Relaxed structures from a DFT study of interstitial Si at the Si core of the Frank partial of vacancy type in SiC (P63mc)

They can include metastable forms and reference structures, such as a clean host or a free molecule. Learned potentials proposed many of the starting structures, and made any amorphous part.

The defect in the dipole's cell (C360Si361, charge -1, net moment 1 μB), relaxed in r2SCAN:
721
Lattice="15.9459 -19.0004 0.0069 16.0182 19.0004 0.1043 0 0 12.3107" pbc="T T T"
Si 21.262 -10.889 0.047
Si 19.467 -8.44 0.046
C 14.189 -6.483 0.042
C 21.247 -9.003 0.054
Si 24.793 -8.049 0.075
C 19.467 -6.557 0.059
C 24.791 -6.182 0.08
Si 15.975 -5.929 0.054
Si 21.221 -5.879 0.067
Si 26.504 -5.266 0.082
C 16.02 -4.06 0.076
C 21.223 -4.023 0.078
C 10.704 -3.705 0.057
Si 17.784 -3.44 0.074
Si 22.96 -3.358 0.106
Si 12.543 -3.335 0.082
C 26.472 -3.329 0.09
Si 28.202 -2.412 0.147
C 17.857 -1.568 0.084
Si 16.122 -0.937 0.105
Si 21.297 -0.934 0.093
Si 30.016 0.337 0.109
C 16.117 0.928 0.112
C 8.986 2.862 0.114
C 24.694 3.117 0.136
C 14.289 3.406 0.129
C 19.489 3.416 0.082
Si 10.731 3.742 0.139
Si 16.03 4.05 0.106
C 10.686 5.599 0.107
Si 7.117 5.742 0.067
C 16.008 5.923 0.095
Si 12.455 6.368 0.104
Si 17.771 6.562 0.084
C 7.124 7.647 0.069
C 12.465 8.244 0.093
Si 10.656 8.673 0.09
Si 15.992 9.066 0.085
C 10.658 10.551 0.082
Si 14.178 11.53 0.088
C 14.159 13.457 0.095
C 12.684 -1.51 0.151
C 23.055 -1.5 0.162
Si 10.975 -0.87 0.21
Si 14.384 1.547 0.156
C 28.244 -0.404 0.302
C 11.038 0.917 0.267
Si 9.219 1.022 0.386
Si 24.301 1.331 0.395
Si 6.36 0.228 1.232
C 7.996 -3.319 1.411
Si 4.461 -2.309 1.439
C 4.505 -0.36 1.37
C 16.788 -16.757 1.499
C 18.618 -14.202 1.531
C 13.23 -14.035 1.521
Si 15.029 -13.488 1.529
C 15.039 -11.568 1.549
C 9.726 -11.083 1.529
Si 13.283 -10.816 1.545
C 7.942 -8.382 1.51
Si 11.511 -8.139 1.542
C 6.163 -5.675 1.487
Si 7.967 -5.224 1.469
C 2.635 -2.909 1.478
Si 0.812 0.314 1.482
Si 22.15 1.515 1.538
C 6.352 2.283 1.485
Si 2.667 2.875 1.487
Si 20.405 -13.521 1.553
C 20.398 -11.593 1.578
Si 18.605 -10.999 1.566
C 18.593 -9.101 1.58
C 13.263 -8.924 1.556
C 23.92 -8.756 1.613
Si 16.825 -8.457 1.574
Si 22.113 -8.314 1.599
C 16.835 -6.57 1.591
C 22.109 -6.45 1.606
C 11.515 -6.259 1.555
Si 18.6 -5.942 1.599
Si 13.334 -5.828 1.582
Si 23.861 -5.729 1.623
C 18.628 -4.072 1.614
C 13.39 -3.98 1.617
C 23.834 -3.918 1.636
Si 15.174 -3.417 1.619
Si 20.377 -3.415 1.617
Si 9.814 -3.01 1.6
Si 25.477 -2.986 1.632
C 15.266 -1.555 1.647
C 20.447 -1.558 1.628
Si 18.705 -0.94 1.628
C 30.942 -0.319 1.634
C 18.671 0.924 1.613
Si 16.944 1.558 1.647
C 27.37 2.513 1.601
Si 29.188 3.021 1.614
Si 8.037 3.304 1.629
C 16.889 3.435 1.643
C 22.079 3.373 1.618
Si 18.639 4.048 1.625
C 8.028 5.213 1.617
C 23.926 5.663 1.639
C 13.369 5.835 1.644
C 18.638 5.925 1.622
Si 25.747 6.021 1.628
Si 9.775 6.091 1.64
Si 15.124 6.528 1.634
Si 20.414 6.499 1.617
C 9.794 7.973 1.629
Si 7.979 8.368 1.61
C 15.121 8.414 1.626
C 20.416 8.385 1.615
Si 23.988 8.728 1.623
Si 13.326 8.931 1.63
Si 18.654 9.068 1.617
C 13.316 10.828 1.626
C 18.642 10.968 1.612
Si 11.506 11.293 1.619
Si 22.199 11.414 1.608
Si 16.859 11.621 1.618
C 11.491 13.209 1.618
C 16.846 13.544 1.615
Si 13.229 14.052 1.637
Si 18.64 14.167 1.6
Si 14.989 16.735 1.621
C 29.141 -3.001 1.666
Si 24.197 -1.117 1.651
Si 13.542 -0.916 1.685
C 25.285 0.427 1.704
Si 27.224 0.509 1.695
C 13.559 0.925 1.709
C 11.675 3.318 1.686
Si 23.867 3.817 1.661
Si 13.407 3.985 1.667
C 9.946 -1.179 1.78
Si 11.823 1.505 1.778
C 8.763 -0.071 2.037
C 7.286 -0.565 2.612
Si 7.181 -2.512 2.907
Si 3.576 0.302 2.945
C 14.045 -16.694 3.049
Si 15.875 -16.101 3.044
Si 8.844 -7.845 3.048
C 8.829 -5.947 3.025
Si 5.312 -4.95 3.021
C 5.348 -3.006 2.985
C 1.739 -0.33 3.003
C 3.59 2.235 3.017
Si 5.406 2.905 3.034
C 15.913 -14.173 3.065
Si 17.711 -13.558 3.073
Si 12.378 -13.293 3.063
C 17.714 -11.639 3.098
C 12.381 -11.376 3.079
Si 15.94 -10.969 3.092
Si 21.261 -10.89 3.125
Si 10.634 -10.557 3.068
C 15.931 -9.073 3.107
C 21.247 -9.004 3.132
C 10.599 -8.667 3.074
Si 14.175 -8.361 3.1
Si 19.469 -8.438 3.123
C 19.473 -6.552 3.136
C 14.189 -6.485 3.119
Si 15.975 -5.929 3.131
Si 21.23 -5.872 3.144
Si 10.657 -5.567 3.093
C 10.704 -3.705 3.134
Si 21.343 -0.913 3.146
C 21.257 0.914 3.092
Si 19.527 1.544 3.143
C 5.383 4.868 3.084
Si 7.116 5.742 3.144
C 7.124 7.648 3.145
C 21.301 10.845 3.148
Si 19.537 11.581 3.149
C 19.53 13.501 3.139
Si 17.736 16.744 3.124
Si 24.796 -8.05 3.156
C 24.798 -6.183 3.162
Si 26.517 -5.27 3.166
C 16.018 -4.06 3.155
C 21.241 -4.009 3.152
Si 17.781 -3.44 3.153
Si 12.543 -3.334 3.16
Si 22.982 -3.324 3.169
C 26.485 -3.34 3.172
Si 28.164 -2.354 3.18
C 17.849 -1.57 3.165
C 12.684 -1.51 3.228
C 23.142 -1.431 3.187
Si 16.117 -0.936 3.185
C 28.08 -0.277 3.207
Si 29.976 0.346 3.165
C 16.105 0.927 3.191
Si 14.378 1.548 3.235
C 8.987 2.862 3.192
C 24.699 3.095 3.188
Si 26.537 3.325 3.152
C 14.287 3.407 3.207
C 19.481 3.418 3.163
Si 10.731 3.741 3.216
Si 21.239 3.986 3.158
Si 16.027 4.051 3.184
C 26.599 5.257 3.154
C 10.687 5.599 3.184
C 16.007 5.924 3.172
C 21.268 5.852 3.158
Si 23.065 6.336 3.17
Si 12.456 6.367 3.181
Si 17.769 6.563 3.163
C 12.465 8.243 3.171
C 23.07 8.212 3.162
C 17.767 8.456 3.158
Si 10.658 8.674 3.166
Si 21.316 8.954 3.155
Si 15.991 9.067 3.163
C 10.661 10.554 3.158
C 15.976 10.968 3.158
Si 14.176 11.534 3.165
C 14.155 13.465 3.171
Si 15.932 14.173 3.156
C 15.916 16.103 3.154
Si 10.975 -0.87 3.288
C 11.039 0.918 3.345
Si 24.469 1.253 3.331
Si 9.221 1.022 3.464
Si 6.359 0.228 4.307
C 4.503 -0.36 4.444
Si 7.967 -5.224 4.547
C 7.996 -3.319 4.489
Si 4.461 -2.309 4.516
C 16.788 -16.755 4.577
C 18.618 -14.202 4.608
C 13.233 -14.029 4.601
Si 15.03 -13.485 4.607
Si 20.406 -13.521 4.631
C 15.04 -11.566 4.627
C 9.725 -11.082 4.6
Si 18.605 -10.998 4.642
Si 13.284 -10.814 4.62
C 13.263 -8.922 4.632
C 7.942 -8.381 4.588
Si 11.512 -8.137 4.617
C 11.515 -6.257 4.631
C 6.163 -5.675 4.565
C 2.635 -2.909 4.554
Si 0.799 0.319 4.55
Si 22.188 1.487 4.622
C 6.351 2.283 4.561
Si 2.667 2.875 4.565
C 20.398 -11.593 4.655
C 18.593 -9.099 4.656
C 23.92 -8.757 4.69
Si 16.826 -8.456 4.65
Si 22.115 -8.311 4.675
C 16.837 -6.568 4.667
C 22.112 -6.445 4.683
Si 18.603 -5.938 4.675
Si 13.334 -5.827 4.659
Si 23.861 -5.716 4.697
C 18.634 -4.068 4.688
C 13.389 -3.98 4.695
C 23.836 -3.898 4.706
Si 15.173 -3.417 4.697
Si 20.386 -3.408 4.687
Si 9.814 -3.01 4.677
Si 25.482 -2.967 4.711
C 29.114 -2.948 4.717
C 15.262 -1.554 4.726
C 20.473 -1.551 4.682
Si 24.215 -1.081 4.739
Si 18.717 -0.939 4.695
C 30.909 -0.311 4.696
Si 27.192 0.527 4.718
C 18.663 0.923 4.679
Si 16.94 1.558 4.719
C 27.368 2.536 4.685
Si 29.186 3.031 4.692
Si 8.037 3.305 4.706
C 16.885 3.435 4.721
C 22.084 3.357 4.684
Si 23.868 3.797 4.718
Si 13.407 3.985 4.746
Si 18.634 4.05 4.703
C 8.028 5.214 4.694
C 23.926 5.654 4.704
C 13.369 5.835 4.722
C 18.635 5.927 4.701
Si 25.744 6.02 4.691
Si 9.776 6.092 4.717
Si 15.124 6.528 4.712
Si 20.41 6.505 4.696
C 9.794 7.974 4.706
Si 7.979 8.367 4.687
C 15.122 8.413 4.704
C 20.413 8.389 4.694
Si 23.987 8.73 4.699
Si 13.326 8.929 4.707
Si 18.653 9.07 4.696
C 13.316 10.824 4.701
C 18.641 10.969 4.69
Si 11.508 11.291 4.698
Si 22.199 11.414 4.686
Si 16.858 11.622 4.695
C 11.494 13.207 4.7
C 16.846 13.544 4.691
Si 13.22 14.071 4.702
Si 18.641 14.166 4.677
Si 14.976 16.747 4.692
Si 13.54 -0.915 4.764
C 25.289 0.46 4.832
C 13.56 0.925 4.79
C 11.675 3.318 4.765
C 9.946 -1.179 4.858
Si 11.823 1.505 4.858
C 8.762 -0.071 5.114
C 7.285 -0.564 5.689
Si 7.18 -2.512 5.984
Si 3.577 0.303 6.016
C 14.049 -16.683 6.128
Si 15.879 -16.095 6.123
C 15.916 -14.168 6.143
Si 12.378 -13.278 6.138
Si 10.633 -10.55 6.14
C 10.599 -8.662 6.149
Si 8.843 -7.843 6.125
C 8.829 -5.945 6.103
Si 5.312 -4.95 6.098
C 5.348 -3.005 6.062
C 1.741 -0.328 6.067
C 21.198 0.911 6.142
C 3.593 2.236 6.093
Si 5.407 2.906 6.111
Si 17.714 -13.555 6.151
C 17.716 -11.636 6.175
C 12.382 -11.365 6.157
Si 15.942 -10.965 6.168
Si 21.262 -10.889 6.201
C 15.932 -9.07 6.183
C 21.247 -9.003 6.208
Si 14.175 -8.359 6.176
Si 19.469 -8.436 6.199
Si 24.796 -8.05 6.231
C 19.474 -6.55 6.212
C 14.19 -6.483 6.195
C 24.797 -6.183 6.233
Si 15.976 -5.928 6.208
Si 21.23 -5.869 6.22
Si 10.657 -5.567 6.17
Si 26.515 -5.269 6.247
C 16.02 -4.06 6.23
C 21.242 -4.005 6.227
C 10.704 -3.704 6.212
Si 17.783 -3.439 6.227
Si 12.543 -3.334 6.237
Si 22.982 -3.316 6.244
C 17.853 -1.568 6.234
Si 21.334 -0.908 6.215
C 28.088 -0.251 6.216
Si 29.973 0.362 6.24
Si 19.503 1.545 6.209
C 19.48 3.419 6.237
Si 26.525 3.375 6.2
Si 21.242 3.983 6.221
C 5.384 4.868 6.161
C 26.594 5.29 6.221
Si 7.117 5.742 6.221
C 21.269 5.849 6.232
Si 23.068 6.329 6.242
Si 17.77 6.563 6.242
C 7.124 7.647 6.222
C 12.465 8.243 6.248
C 23.071 8.208 6.237
C 17.768 8.455 6.237
Si 10.658 8.674 6.244
Si 21.317 8.952 6.233
Si 15.992 9.066 6.241
C 10.66 10.553 6.236
C 21.301 10.845 6.227
C 15.976 10.967 6.235
Si 14.176 11.531 6.234
Si 19.537 11.58 6.227
C 14.156 13.461 6.23
C 19.529 13.501 6.216
Si 15.931 14.174 6.228
C 15.91 16.107 6.224
Si 17.734 16.744 6.197
C 26.481 -3.337 6.254
Si 28.156 -2.349 6.257
C 12.683 -1.51 6.307
C 23.142 -1.418 6.261
Si 16.12 -0.936 6.259
C 16.115 0.928 6.273
Si 14.383 1.547 6.316
C 8.986 2.862 6.269
C 24.698 3.115 6.255
C 14.289 3.406 6.286
Si 10.731 3.742 6.294
Si 16.029 4.05 6.264
C 10.686 5.599 6.262
C 16.008 5.924 6.252
Si 12.456 6.367 6.26
Si 10.975 -0.87 6.366
C 11.038 0.918 6.423
Si 24.36 1.291 6.366
Si 9.22 1.022 6.541
Si 6.358 0.228 7.385
C 4.5 -0.359 7.52
C 6.162 -5.674 7.643
Si 7.967 -5.223 7.625
C 7.996 -3.318 7.566
C 2.632 -2.907 7.63
Si 4.459 -2.308 7.592
Si 0.822 0.321 7.617
Si 27.087 0.667 7.607
Si 22.16 1.504 7.598
C 6.351 2.283 7.639
Si 2.673 2.88 7.642
C 16.797 -16.747 7.654
C 18.622 -14.198 7.686
C 13.237 -14.012 7.678
Si 15.037 -13.474 7.684
Si 20.408 -13.519 7.708
C 15.044 -11.558 7.704
C 20.4 -11.591 7.732
C 9.72 -11.061 7.673
Si 18.608 -10.994 7.719
Si 13.288 -10.804 7.696
C 18.593 -9.098 7.732
C 13.264 -8.916 7.709
Si 16.825 -8.455 7.728
C 7.939 -8.378 7.665
Si 11.511 -8.137 7.696
C 16.835 -6.568 7.745
C 11.515 -6.257 7.71
Si 13.334 -5.828 7.736
C 20.45 -1.553 7.746
C 27.351 2.622 7.724
C 23.919 -8.758 7.766
Si 22.113 -8.313 7.751
C 22.109 -6.448 7.759
Si 18.602 -5.94 7.752
Si 23.86 -5.725 7.768
C 18.631 -4.07 7.764
C 13.39 -3.98 7.772
C 23.834 -3.914 7.772
Si 15.175 -3.417 7.774
Si 20.38 -3.412 7.761
Si 9.814 -3.01 7.755
Si 25.475 -2.976 7.795
C 29.129 -3.008 7.767
C 15.266 -1.555 7.802
Si 24.198 -1.089 7.826
Si 13.542 -0.916 7.841
Si 18.707 -0.94 7.767
C 30.948 -0.305 7.755
C 18.683 0.924 7.772
Si 16.952 1.558 7.807
Si 29.194 3.052 7.763
Si 8.037 3.305 7.784
C 11.675 3.318 7.843
C 16.892 3.435 7.802
C 22.087 3.36 7.752
Si 23.877 3.793 7.785
Si 13.407 3.985 7.824
Si 18.642 4.047 7.782
C 8.028 5.214 7.772
C 23.927 5.654 7.783
C 13.369 5.835 7.8
C 18.639 5.924 7.781
Si 9.775 6.092 7.795
Si 25.737 6.055 7.754
Si 15.124 6.528 7.79
Si 20.416 6.496 7.776
C 9.794 7.974 7.784
Si 7.979 8.367 7.764
C 15.121 8.414 7.782
C 20.416 8.384 7.774
Si 23.985 8.735 7.775
Si 13.326 8.931 7.785
Si 18.655 9.068 7.774
C 13.316 10.828 7.777
C 18.641 10.968 7.768
Si 11.505 11.29 7.777
Si 22.198 11.416 7.764
Si 16.858 11.621 7.772
C 11.487 13.204 7.783
C 16.843 13.544 7.767
Si 13.227 14.042 7.764
Si 18.639 14.167 7.753
Si 14.979 16.74 7.769
C 9.945 -1.179 7.936
C 25.22 0.485 7.871
C 13.56 0.925 7.867
Si 11.823 1.505 7.935
C 8.761 -0.071 8.192
C 7.284 -0.564 8.767
C 5.346 -3.005 9.139
Si 7.18 -2.512 9.062
Si 3.578 0.304 9.097
C 14.091 -16.626 9.205
Si 15.905 -16.06 9.201
C 15.93 -14.146 9.221
Si 17.723 -13.543 9.229
Si 12.392 -13.254 9.214
C 12.391 -11.35 9.235
Si 15.943 -10.963 9.248
Si 10.632 -10.552 9.222
C 10.598 -8.664 9.23
Si 8.843 -7.843 9.203
C 8.829 -5.946 9.181
Si 10.657 -5.567 9.249
Si 5.311 -4.949 9.176
C 1.74 -0.327 9.151
C 21.325 0.909 9.228
C 3.594 2.237 9.171
Si 5.408 2.907 9.189
Si 26.543 3.511 9.244
C 5.385 4.869 9.239
C 17.721 -11.629 9.253
Si 21.262 -10.888 9.28
C 15.932 -9.07 9.262
C 21.247 -9.002 9.286
Si 14.175 -8.358 9.255
Si 19.467 -8.439 9.278
Si 24.789 -8.053 9.312
C 19.468 -6.556 9.291
C 14.189 -6.483 9.274
C 24.782 -6.19 9.316
Si 15.975 -5.929 9.286
Si 21.223 -5.879 9.298
Si 26.489 -5.293 9.336
C 16.02 -4.06 9.309
C 21.227 -4.022 9.302
C 10.704 -3.705 9.29
Si 17.784 -3.441 9.306
Si 22.965 -3.355 9.307
C 26.436 -3.388 9.349
Si 12.543 -3.335 9.315
Si 28.15 -2.558 9.334
C 17.856 -1.57 9.314
C 23.058 -1.499 9.278
Si 16.121 -0.938 9.338
Si 21.315 -0.932 9.27
Si 30.164 0.439 9.339
C 16.112 0.926 9.349
Si 19.561 1.543 9.288
C 8.986 2.862 9.347
C 24.727 3.137 9.326
C 19.497 3.414 9.317
Si 21.261 3.965 9.305
Si 16.03 4.051 9.341
C 26.6 5.368 9.283
C 10.686 5.599 9.34
Si 7.117 5.742 9.299
C 21.279 5.836 9.316
C 16.008 5.924 9.329
Si 23.073 6.328 9.32
Si 12.455 6.368 9.337
Si 17.77 6.562 9.319
C 7.124 7.648 9.301
C 12.465 8.244 9.326
C 23.074 8.207 9.316
C 17.767 8.455 9.314
Si 10.656 8.674 9.322
Si 21.319 8.952 9.311
Si 15.991 9.067 9.318
C 10.657 10.552 9.315
C 21.302 10.845 9.304
C 15.976 10.968 9.313
Si 14.175 11.533 9.316
Si 19.537 11.58 9.304
C 14.152 13.466 9.316
C 19.528 13.502 9.293
Si 15.929 14.173 9.307
C 15.913 16.104 9.301
Si 17.735 16.746 9.275
C 12.684 -1.51 9.384
Si 10.975 -0.87 9.443
Si 28.002 -0.25 9.388
Si 14.382 1.547 9.392
C 14.289 3.406 9.363
Si 10.731 3.742 9.372
C 11.038 0.917 9.5
Si 9.22 1.022 9.619
Si 25.037 1.335 9.567
Si 6.358 0.228 10.463
C 26.763 1.309 10.503
C 7.996 -3.318 10.644
C 4.501 -0.359 10.6
C 16.801 -16.748 10.734
C 7.941 -8.381 10.743
C 6.162 -5.675 10.72
Si 7.967 -5.223 10.702
C 2.633 -2.907 10.708
Si 4.46 -2.308 10.671
Si 0.838 0.32 10.723
C 6.352 2.283 10.718
Si 2.675 2.88 10.722
C 18.623 -14.198 10.764
C 13.229 -14.017 10.755
Si 15.033 -13.477 10.763
Si 20.409 -13.519 10.787
C 15.042 -11.561 10.783
C 20.4 -11.591 10.811
C 9.724 -11.075 10.762
Si 18.607 -10.996 10.799
Si 13.288 -10.806 10.779
C 18.593 -9.1 10.813
C 13.264 -8.917 10.791
C 23.918 -8.76 10.846
Si 16.825 -8.456 10.807
Si 22.114 -8.31 10.831
Si 11.511 -8.138 10.775
C 16.834 -6.569 10.823
C 22.109 -6.444 10.839
C 11.515 -6.258 10.788
Si 18.601 -5.942 10.831
Si 13.334 -5.828 10.815
C 18.631 -4.071 10.844
Si 20.383 -3.415 10.843
Si 9.814 -3.01 10.833
C 20.465 -1.553 10.837
Si 18.714 -0.942 10.85
C 18.69 0.922 10.833
Si 22.142 1.443 10.803
C 27.316 2.703 10.772
Si 29.191 3.044 10.844
C 22.113 3.311 10.844
C 8.028 5.214 10.85
Si 20.416 6.498 10.85
Si 7.978 8.367 10.844
C 20.416 8.384 10.849
C 18.642 10.968 10.845
Si 22.199 11.415 10.841
Si 16.858 11.621 10.85
C 16.844 13.544 10.845
Si 18.639 14.167 10.831
Si 14.988 16.737 10.845
Si 23.859 -5.703 10.854
C 13.391 -3.98 10.85
C 23.832 -3.88 10.865
Si 15.175 -3.418 10.852
C 29.134 -3.012 10.893
Si 25.461 -2.851 10.877
C 15.267 -1.555 10.88
Si 23.911 -1.081 10.879
Si 13.543 -0.916 10.918
C 30.985 -0.308 10.88
C 23.91 0.755 10.94
C 13.56 0.924 10.944
Si 16.955 1.557 10.873
Si 8.037 3.305 10.862
C 11.675 3.318 10.92
C 16.893 3.433 10.876
Si 23.89 3.79 10.874
Si 13.407 3.985 10.9
Si 18.642 4.046 10.857
C 23.929 5.646 10.864
C 13.369 5.835 10.877
C 18.64 5.923 10.855
Si 25.743 6.035 10.856
Si 9.775 6.092 10.873
Si 15.124 6.528 10.867
C 9.794 7.973 10.862
C 15.122 8.413 10.859
Si 23.987 8.731 10.855
Si 13.327 8.93 10.863
Si 18.655 9.068 10.851
C 13.318 10.826 10.857
Si 11.506 11.286 10.857
C 11.492 13.195 10.859
Si 13.23 14.039 10.872
C 9.945 -1.179 11.013
Si 11.823 1.505 11.012
C 8.762 -0.072 11.269
Si 26.897 -0.255 11.385
C 7.284 -0.564 11.845
Si 7.18 -2.512 12.14
C 5.347 -3.005 12.217
C 1.755 -0.329 12.242
Si 3.583 0.303 12.181
C 14.039 -16.699 12.277
Si 15.877 -16.1 12.274
C 15.913 -14.172 12.297
Si 17.713 -13.557 12.306
Si 12.378 -13.283 12.298
C 17.715 -11.638 12.331
C 12.382 -11.37 12.312
Si 15.941 -10.967 12.327
Si 10.633 -10.556 12.304
C 15.931 -9.072 12.341
C 10.598 -8.666 12.309
Si 14.175 -8.359 12.335
Si 8.843 -7.845 12.281
C 8.829 -5.946 12.258
Si 10.657 -5.568 12.326
Si 5.311 -4.95 12.254
C 21.226 0.902 12.338
C 3.595 2.236 12.251
Si 5.408 2.906 12.268
C 5.385 4.869 12.318
Si 19.514 1.542 12.378
Si 26.522 3.369 12.403
Si 21.254 3.973 12.382
C 26.594 5.28 12.396
C 21.275 5.841 12.385
Si 23.071 6.328 12.4
C 23.073 8.206 12.394
C 17.768 8.454 12.391
Si 21.318 8.952 12.388
C 21.302 10.844 12.381
C 15.978 10.966 12.391
Si 19.537 11.58 12.382
C 19.528 13.501 12.371
Si 15.933 14.172 12.388
C 15.916 16.103 12.383
Si 17.738 16.745 12.357
